Relaxed structures from a DFT study of a regular C-C bond near the interface of SiO2 on the polar faces of 4H-SiC (model 4)

They can include metastable forms and reference structures, such as a clean host or a free molecule. Learned potentials proposed many of the starting structures, and made any amorphous part.

A reaction's end (C92H10O62Si118), relaxed in HSE06:
282
Lattice="11.0972 0 0 -0.4268 11.089 0 -0.2095 -0.4619 25.8273" pbc="T T T"
C 10.211 9.211 0.564
C 1.641 0.392 0.73
C 9.733 1.122 0.732
C 6.704 1.917 0.698
C 0.757 3.329 0.726
C 8.879 4.123 0.657
C 7.172 9.957 0.684
C 3.764 2.573 0.847
C 5.917 4.712 0.817
C 2.941 5.533 0.795
C -0.046 6.281 0.778
C 8.042 7.03 0.805
C 5.066 7.735 0.845
C 2.182 8.563 0.776
C 4.176 10.664 0.762
Si 6.314 0.149 1.268
Si 8.444 2.373 1.308
Si 1.678 6.791 1.323
Si 9.765 7.52 1.324
Si 0.801 9.745 1.325
Si 8.915 10.456 1.266
Si 3.345 0.84 1.394
Si 0.345 1.607 1.359
Si 2.474 3.817 1.371
Si 10.589 4.57 1.354
Si 7.621 5.303 1.388
Si 4.641 6.003 1.377
Si 6.767 8.238 1.399
Si 5.441 3.055 1.532
Si 3.838 8.971 1.534
C 6.348 0.128 3.204
C 0.36 1.599 3.245
C 8.466 2.35 3.22
C 10.598 4.558 3.246
C 1.66 6.792 3.233
C 9.76 7.526 3.228
C 0.791 9.726 3.226
C 8.908 10.46 3.188
C 3.352 0.846 3.28
C 2.486 3.813 3.268
C 7.62 5.294 3.275
C 4.653 6.017 3.276
C 6.773 8.257 3.278
C 5.474 3.059 3.364
C 3.808 8.987 3.366
Si 9.745 1.103 3.846
Si 1.638 0.363 3.876
Si 6.777 1.832 3.896
Si 3.756 2.574 3.922
Si 0.779 3.325 3.877
Si 8.898 4.062 3.88
Si 5.921 4.798 3.922
Si 2.929 5.543 3.874
Si -0.057 6.293 3.853
Si 8.058 7.025 3.882
Si 5.084 7.742 3.924
Si 2.072 8.501 3.893
Si 10.18 9.241 3.857
Si 7.2 9.986 3.856
Si 4.228 10.729 3.906
C 9.747 1.102 5.745
C -0.063 6.287 5.743
C 10.18 9.246 5.748
C 1.643 0.369 5.763
C 6.775 1.836 5.785
C 3.772 2.579 5.795
C 0.781 3.321 5.76
C 8.898 4.056 5.764
C 5.92 4.798 5.794
C 2.927 5.545 5.758
C 8.051 7.02 5.768
C 5.074 7.755 5.794
C 2.068 8.507 5.77
C 7.198 9.986 5.754
C 4.223 10.728 5.787
Si 8.052 0.609 6.41
Si 5.065 1.356 6.429
Si 2.063 2.098 6.404
Si 10.172 2.824 6.393
Si 7.199 3.562 6.416
Si 4.205 4.307 6.401
Si 1.213 5.051 6.372
Si 9.329 5.783 6.385
Si 6.344 6.521 6.416
Si 3.355 7.272 6.39
Si 0.359 8.012 6.386
Si 8.475 8.75 6.387
Si 5.498 9.488 6.412
Si 2.506 10.234 6.397
Si 10.606 10.97 6.388
C -0.055 -0.11 8.283
C 8.051 0.609 8.307
C 5.065 1.354 8.328
C 2.067 2.112 8.291
C 10.167 2.821 8.289
C 7.197 3.56 8.311
C 4.206 4.304 8.281
C 1.211 5.052 8.252
C 9.322 5.78 8.273
C 6.331 6.516 8.3
C 3.354 7.276 8.27
C 0.36 8.014 8.275
C 8.474 8.747 8.28
C 5.499 9.488 8.31
C 2.511 10.24 8.285
Si 1.661 0.39 8.905
Si 9.753 1.098 8.937
Si 3.776 2.591 8.931
Si 0.769 3.34 8.897
Si 8.905 4.061 8.928
Si 5.906 4.783 8.923
Si 2.923 5.545 8.863
Si -0.066 6.276 8.876
Si 8.038 7.013 8.89
Si 5.057 7.76 8.917
Si 2.077 8.512 8.885
Si 10.181 9.257 8.894
Si 7.209 9.976 8.937
Si 4.215 10.712 8.948
Si 6.776 1.84 8.953
C 2.918 5.548 10.715
C -0.067 6.28 10.745
C 1.681 0.41 10.781
C 9.755 1.092 10.841
C 3.764 2.603 10.828
C 0.748 3.353 10.774
C 8.901 4.067 10.83
C 5.894 4.766 10.813
C 8.03 7.006 10.756
C 5.054 7.754 10.807
C 2.077 8.517 10.757
C 10.192 9.265 10.77
C 7.218 9.97 10.835
C 6.78 1.834 10.85
C 4.222 10.703 10.853
Si 1.647 6.781 11.328
Si 9.752 7.523 11.317
Si 0.376 1.622 11.407
Si 2.447 3.854 11.371
Si 7.592 5.283 11.417
Si 4.609 6.014 11.389
Si 6.774 8.243 11.422
Si 0.816 9.776 11.364
Si 6.369 0.101 11.486
Si 3.394 0.884 11.477
Si 8.495 2.343 11.483
Si 5.467 3.034 11.491
Si 10.593 4.6 11.479
Si 3.761 8.962 11.47
Si 8.921 10.446 11.511
C 9.732 7.538 13.13
C 2.309 3.967 13.211
C 1.648 6.796 13.162
C 0.858 9.855 13.208
C 0.396 1.641 13.265
C 7.531 5.266 13.299
C 4.577 5.982 13.259
C 6.78 8.222 13.31
C 6.396 0.077 13.387
C 3.519 0.895 13.409
C 8.548 2.348 13.399
C 5.461 2.912 13.424
C 3.747 8.893 13.427
H 3.054 3.265 13.524
C 10.559 4.665 13.481
C 8.943 10.413 13.531
Si 2.852 5.586 13.847
Si 8.095 7.003 13.809
Si 1.727 0.46 13.89
Si 0.731 3.368 13.942
Si 5.794 4.727 13.914
Si -0.026 6.519 13.914
Si 5.096 7.654 13.907
Si 1.886 8.468 13.918
Si 10.357 9.127 13.921
Si 9.838 1.098 13.985
Si 6.876 1.806 14.006
Si 8.832 4.128 14.011
Si 4.248 10.604 13.96
Si 7.175 9.902 14.06
C 4.324 2.057 14.173
H 3.668 2.686 14.769
H 4.823 1.56 15.012
C 0.372 8.039 15.138
O 8.446 6.965 15.416
O 1.56 0.532 15.532
O 5.621 4.877 15.537
O 2.793 5.496 15.48
O 5.374 7.481 15.526
O 10.093 1.184 15.618
O 7.061 1.86 15.64
O 0.826 3.082 15.583
O 8.588 4.345 15.641
O 4.287 10.479 15.602
O 6.828 9.805 15.693
Si 0.482 1.587 16.165
H 0.35 8.101 16.219
Si 8.451 5.741 16.481
Si 5.597 6.195 16.5
Si 5.501 10.113 16.614
Si 2.898 5.488 17.088
Si 6.776 1.782 17.224
O 7.036 6.021 17.276
O 9.774 5.742 17.397
O 6.259 0.301 17.533
O 5.566 2.8 17.534
O 1.442 6.055 17.541
O 4.29 6.274 17.461
O 0.564 1.505 17.754
O 3.25 4.076 17.805
O 4.935 9.131 17.795
O 8.034 1.953 18.237
Si -0.027 6.204 18.227
O -0.33 7.768 18.546
Si 4.507 3.4 18.589
O 10.527 10.389 19.104
Si 0.259 0.883 19.209
Si 4.595 9.601 19.323
O 3.945 -0.283 19.432
O 3.774 2.273 19.438
O 5.429 4.287 19.611
O 0.027 5.258 19.558
Si -0.01 8.956 19.595
O 10.135 1.76 19.827
Si 8.517 1.945 19.797
O 1.587 9.002 19.758
O 5.945 10.02 20.045
O 1.613 0.941 20.092
Si 3.231 0.965 20.161
O 2.242 6.466 20.242
O 4.027 8.36 20.204
O 7.937 3.365 20.369
Si 2.526 8.017 20.629
O 7.972 0.757 20.768
Si 6.455 3.89 20.815
Si 1.064 5.465 20.763
O 8.241 9.271 20.951
O 10.563 8.497 21.057
Si 7.064 10.346 21.116
O 1.772 4.159 21.408
O 5.812 2.619 21.569
O 3.675 1.091 21.727
O 8.582 6.753 21.732
O 6.557 5.151 21.821
Si 9.158 8.262 21.797
O 0.376 6.192 22.033
O 2.139 8.207 22.206
Si 4.583 2.181 22.495
O 6.552 10.068 22.631
Si 7.483 6.104 22.734
O 3.785 3.526 22.907
Si 2.43 4.365 22.892
Si 1.379 7.023 23.027
O 2.59 5.943 23.299
O 6.627 7.372 23.364
O 9.206 8.566 23.401
Si 6.24 8.934 23.748
O 5.204 1.578 23.873
O 8.21 5.168 23.884
O 4.636 9.031 23.976
O 0.963 1.42 24.133
O 7.654 2.549 24.072
O 10.121 3.279 24.111
O 1.493 3.895 24.093
O -0.01 10.053 24.093
O 2.968 -0.34 24.169
O 0.336 7.465 24.184
Si 10.38 8.676 24.523
Si 8.645 3.739 24.59
Si 1.469 0.004 24.703
Si 0.466 2.845 24.707
Si 6.265 2.286 24.872
Si 3.462 9.626 24.901
O 7.033 9.427 25.073
O 5.739 3.839 25.244
O 2.449 8.335 25.233
H 9.533 0.673 25.461
H 2.762 5.08 25.532
H -0.256 5.808 25.512
H 7.792 6.562 25.542
H 3.624 2.12 25.582
H 4.794 7.284 25.581
